Relaxed point defects in Y2GeTe4 (Fd-3m)

Each is one defect in a periodic cell, named by the atoms that it adds and removes. Nearby atoms may have rearranged, and its site needn't be the most stable one. Unless it was free, the lattice is the bulk crystal's, which may come from another functional.

Y in place of one Te atom (Ge8Te31Y17, charge -1), loosely relaxed in r2SCAN+rVV10:
56
Lattice="0 12.5569 0 -12.5569 0 0 0 0 12.5569" pbc="T T T"
Y -12.554 0.005 0.046
Te -9.483 0.103 0.025
Te -12.455 3.076 0.026
Y -6.259 6.297 0.133
Te -3.171 6.399 0.057
Te -6.159 9.385 0.056
Y -9.381 3.176 0.265
Ge -4.681 1.625 1.626
Ge -10.931 7.876 1.626
Te -3.158 9.401 3.029
Te -12.513 0.047 3.092
Y -9.402 0.221 3.09
Ge -9.518 3.041 3.081
Y -12.337 3.157 3.091
Y -3.186 6.308 3.14
Y -6.25 9.374 3.138
Te -2.94 3.237 3.212
Te -0.078 6.242 3.208
Te -6.22 6.341 3.154
Te -9.32 9.616 3.211
Te -6.316 12.48 3.207
Ge -1.566 10.992 4.705
Y -9.307 3.252 5.771
Te -9.346 0.03 6.231
Te -12.529 3.214 6.231
Y -3.173 3.19 6.233
Te -2.987 6.238 6.227
Y -9.368 9.384 6.234
Te -6.32 9.569 6.224
Y -6.236 0.091 6.254
Te -3.195 0.151 6.349
Te -6.253 3.184 6.283
Y -12.467 6.322 6.255
Te -9.377 6.304 6.285
Te -12.408 9.362 6.351
Ge -4.718 7.839 7.842
Ge -11.037 1.522 8.042
Te -6.245 0.094 9.34
Te -3.2 3.082 9.295
Te -12.462 6.312 9.341
Te -9.475 9.358 9.297
Y -3.202 0.019 9.418
Y -6.259 3.17 9.398
Y -9.385 6.299 9.399
Y -12.537 9.355 9.42
Te -3.065 9.491 9.435
Te -9.333 3.226 9.516
Te -6.328 6.228 9.561
Te -0.155 12.403 9.554
Ge -1.57 4.71 10.992
Ge -7.848 10.988 10.992
Te -6.304 3.22 12.482
Te -9.336 6.252 12.481
Y -3.096 9.462 12.524
Te -0.015 9.484 12.484
Te -3.076 12.541 12.482

Y in place of one Te atom (Ge8Te31Y17, charge -3), loosely relaxed in r2SCAN+rVV10:
56
Lattice="0 12.5569 0 -12.5569 0 0 0 0 12.5569" pbc="T T T"
Y -6.193 6.188 0.039
Y -12.519 0.01 0.067
Te -6.131 9.27 0.125
Y -3.087 9.37 0.076
Y -9.407 3.118 0.215
Te -3.16 6.322 0.158
Te -9.484 0.104 0.281
Ge -10.1 8.585 0.905
Ge -4.681 1.562 1.639
Y -9.535 6.166 2.915
Ge -9.56 3.347 3.015
Te -12.461 0.164 3.136
Y -12.377 3.267 3.112
Te -6.358 6.292 3.133
Te -0.086 6.368 3.134
Te -3.216 9.304 3.121
Te -2.996 3.211 3.235
Y -3.207 6.23 3.207
Y -6.272 9.408 3.19
Y -9.382 0.551 3.305
Te -9.307 9.754 3.345
Te -6.311 12.512 3.314
Ge -1.512 10.989 4.701
Te -9.423 6.265 6.091
Te -0.095 3.2 6.203
Y -12.517 6.233 6.197
Te -6.22 3.073 6.336
Y -3.181 3.072 6.291
Te -3.057 6.161 6.252
Y -9.42 9.374 6.309
Te -6.352 9.478 6.253
Y -6.224 0.053 6.439
Te -12.486 9.321 6.378
Te -9.324 12.484 6.354
Te -3.137 12.55 6.396
Ge -10.984 1.57 7.914
Ge -4.703 7.81 7.884
Y -9.322 6.089 9.136
Te -12.391 6.242 9.277
Te -9.456 9.127 9.294
Y -6.207 2.92 9.365
Te -3.128 2.955 9.363
Y -12.489 9.324 9.432
Te -6.257 6.069 9.486
Te -6.189 12.444 9.476
Te -0.035 12.395 9.541
Y -3.163 12.451 9.475
Te -9.285 3.074 9.589
Te -2.996 9.373 9.572
Ge -1.559 4.676 10.939
Ge -8.639 10.169 11.832
Te -9.243 6.098 12.258
Te -6.299 3.134 12.487
Te -0.01 9.464 12.522
Te -3.027 12.412 12.55
Te -12.507 3.079 12.554

Y in place of one Te atom (Ge8Te31Y17, charge +2, atomic moments summing to 0.4 μB), relaxed in r2SCAN+rVV10:
56
Lattice="0 12.5569 0 -12.5569 0 0 0 0 12.5569" pbc="T T T"
Y -9.359 2.866 0.031
Y -6.093 6.18 0.012
Te -12.385 3.048 0.102
Te -6.288 9.253 0.057
Te -9.578 12.409 0.096
Te -9.217 5.953 0.374
Ge -11.057 7.837 1.409
Ge -4.682 1.487 1.574
Te -3.07 9.435 2.906
Te -5.877 6.373 3.009
Y -2.797 6.365 3.032
Te -12.549 12.507 2.983
Y -0.058 2.97 3.111
Te -3.022 3.307 3.086
Y -6.107 9.46 3.084
Y -9.57 12.014 3.098
Te -6.595 12.472 3.101
Te -12.189 6.053 3.282
Te -9.258 8.983 3.323
Y -8.878 5.878 3.657
Ge -1.6 10.962 4.731
Ge -6.854 5.789 5.731
Te -3.392 0.119 6.122
Te -2.953 6.206 6.071
Te -6.424 9.531 6.13
Te -9.515 12.378 6.097
Y -6.444 0.045 6.157
Te -0.08 3.099 6.158
Y -3.194 3.163 6.17
Te -6.329 3.18 6.282
Te -12.464 9.208 6.283
Y -12.553 6.166 6.429
Y -9.452 9.344 6.505
Te -9.537 6.227 6.685
Ge -5.267 7.274 7.31
Ge -11.004 1.537 7.826
Te -6.317 0.085 9.198
Te -3.25 3.04 9.22
Y -3.249 12.471 9.199
Te -3.253 9.431 9.255
Y -0.238 9.401 9.336
Te -0.144 12.494 9.336
Y -6.301 3.114 9.411
Te -12.551 6.288 9.487
Te -9.619 9.275 9.532
Te -9.399 3.157 9.619
Te -6.471 6.157 9.628
Y -9.503 6.21 9.789
Ge -7.843 10.937 10.948
Ge -1.607 4.573 10.975
Te -3.18 0.002 12.294
Y -3.239 9.489 12.274
Y -0.12 0.004 12.412
Te -0.226 9.55 12.362
Te -6.291 3.079 12.532
Te -3.06 6.388 12.548

Y in place of one Te atom (Ge8Te31Y17, charge +4, atomic moments summing to 0.6 μB), loosely relaxed in r2SCAN+rVV10:
56
Lattice="0 12.5569 0 -12.5569 0 0 0 0 12.5569" pbc="T T T"
Te -9.47 0.14 0.045
Te -12.418 3.087 0.045
Te -6.367 3.255 0.003
Te -9.304 6.191 0.003
Y -6.203 6.356 0.054
Te -3.136 6.389 0.058
Te -6.169 9.423 0.059
Ge -4.769 1.501 1.503
Ge -11.057 7.788 1.503
Y -0.456 3.076 2.988
Y -9.482 12.103 2.988
Te -12.444 0.114 3.057
Te -6.126 6.433 3.127
Y -3.074 6.39 3.128
Y -6.168 9.484 3.129
Te -3.098 9.46 3.052
Te -6.515 0.019 3.188
Te -3.375 3.279 3.212
Te -12.538 6.042 3.187
Te -9.279 9.183 3.213
Ge -7.914 4.643 4.416
Ge -1.527 11.03 4.735
Te -0.065 3.108 6.069
Te -9.45 12.494 6.07
Y -6.307 0.014 6.226
Te -3.018 6.222 6.202
Y -12.543 6.25 6.225
Te -6.335 9.54 6.203
Te -3.279 0.145 6.26
Te -6.362 3.229 6.3
Y -3.202 3.195 6.283
Te -9.328 6.196 6.299
Te -12.413 9.279 6.26
Y -9.363 9.355 6.284
Y -9.491 3.066 6.464
Ge -4.696 7.862 7.812
Ge -11.219 1.338 7.923
Te -6.321 0.176 9.282
Te -3.155 3.081 9.311
Te -12.382 6.236 9.281
Y -0.004 9.274 9.334
Te -9.476 9.402 9.311
Y -3.283 12.553 9.334
Te -3.071 9.487 9.399
Te -0.172 12.385 9.441
Te -9.312 3.245 9.479
Y -6.172 3.239 9.496
Te -6.287 6.27 9.531
Y -9.318 6.385 9.495
Ge -1.539 4.741 10.974
Ge -7.817 11.019 10.974
Y -9.389 3.169 12.415
Te -0.024 9.516 12.392
Te -3.042 12.535 12.391
Y -12.556 0.002 12.543
Y -3.095 9.464 12.491

Y in place of one Ge atom (Ge15Te64Y33, charge +1), relaxed in r2SCAN+rVV10:
112
Lattice="-12.5569 0 12.5569 0 12.5569 12.5569 -12.5569 12.5569 0" pbc="T T T"
Y -0.068 3.138 3.137
Te -6.217 6.344 3.07
Y -9.426 12.492 3.137
Te -12.495 12.626 3.068
Te -3.11 3.213 3.217
Te -9.346 9.453 3.216
Ge -7.85 4.703 4.71
Ge -14.127 10.985 4.714
Te -3.109 6.204 6.204
Te -6.359 9.449 6.201
Te -9.347 12.48 6.208
Te -12.635 15.771 6.206
Y -12.552 6.284 6.29
Te -9.489 6.34 6.348
Y -0.066 6.284 6.285
Y -9.431 9.406 6.289
Y -6.276 12.488 6.285
Y -18.832 12.561 6.288
Te -15.767 12.619 6.348
Y -15.706 15.685 6.289
Te -6.213 3.067 6.354
Te -12.492 9.345 6.352
Ge -4.707 7.855 7.853
Ge -10.994 14.122 7.852
Te -12.496 6.343 9.355
Y -9.431 6.283 9.411
Te -9.491 9.345 9.351
Y -12.559 9.413 9.42
Y -0.004 9.42 9.421
Te -18.771 12.617 9.354
Y -15.699 12.552 9.419
Te -6.206 12.623 9.354
Y -3.137 12.552 9.422
Te -15.771 15.622 9.351
Y -18.833 15.684 9.417
Te -12.496 18.905 9.354
Te -9.348 3.212 9.459
Te -6.357 6.203 9.451
Te -15.63 9.481 9.489
Te -3.07 9.488 9.491
Te -12.628 12.487 9.488
Y -6.277 15.693 9.484
Te -9.347 15.769 9.492
Y -9.427 18.84 9.479
Ge -14.13 4.705 10.99
Ge -20.406 10.983 10.992
Ge -7.853 10.984 10.986
Ge -14.13 17.256 10.988
Y -9.426 3.138 12.499
Te -9.344 6.21 12.484
Y -6.273 6.288 12.491
Te -12.63 9.482 12.49
Te -15.631 12.486 12.49
Te -3.07 12.487 12.486
Te -18.914 15.776 12.49
Te -6.359 15.773 12.523
Te -9.346 18.761 12.522
Te -12.63 22.045 12.485
Te -12.492 3.063 12.628
Y -18.829 6.287 12.564
Te -15.766 6.344 12.622
Te -18.766 9.347 12.624
Y -15.698 9.413 12.558
Te -6.206 9.354 12.626
Y -3.137 9.422 12.554
Te -22.049 12.626 12.626
Y -12.559 12.552 12.559
Te -9.488 12.619 12.626
Y -0.005 12.554 12.555
Te -12.491 15.623 12.629
Y -9.43 15.685 12.564
Te -15.762 18.907 12.621
Ge -10.992 7.85 14.125
Ge -17.264 14.125 14.123
Ge -4.705 14.123 14.119
Ge -10.994 20.412 14.121
Te -15.767 9.347 15.626
Te -12.495 12.618 15.63
Te -22.085 15.589 15.593
Te -9.493 15.626 15.628
Te -18.727 18.947 15.587
Te -15.767 21.911 15.623
Y -15.71 6.286 15.686
Y -18.829 9.411 15.685
Y -6.276 9.484 15.691
Y -9.43 12.563 15.691
Y -12.557 15.685 15.69
Y -15.631 18.845 15.689
Te -12.636 6.21 15.771
Te -9.345 9.492 15.769
Te -18.911 12.487 15.77
Te -6.356 12.528 15.772
Te -15.63 15.776 15.772
Te -12.591 18.761 15.773
Ge -14.132 10.983 17.265
Y -20.398 17.264 17.264
Y -9.425 9.475 18.839
Te -9.348 12.52 18.764
Y -15.635 15.694 18.841
Te -12.597 15.769 18.761
Te -15.626 18.764 18.76
Te -18.913 22.047 18.759
Te -12.49 9.35 18.909
Te -15.764 12.624 18.91
Te -18.728 15.585 18.946
Te -22.083 18.938 18.939
Ge -10.997 14.121 20.413
Ge -17.265 20.408 20.406
Te -15.767 15.618 21.909
Te -22.049 21.907 21.906
Te -12.629 12.486 22.047
Te -18.912 18.766 22.047
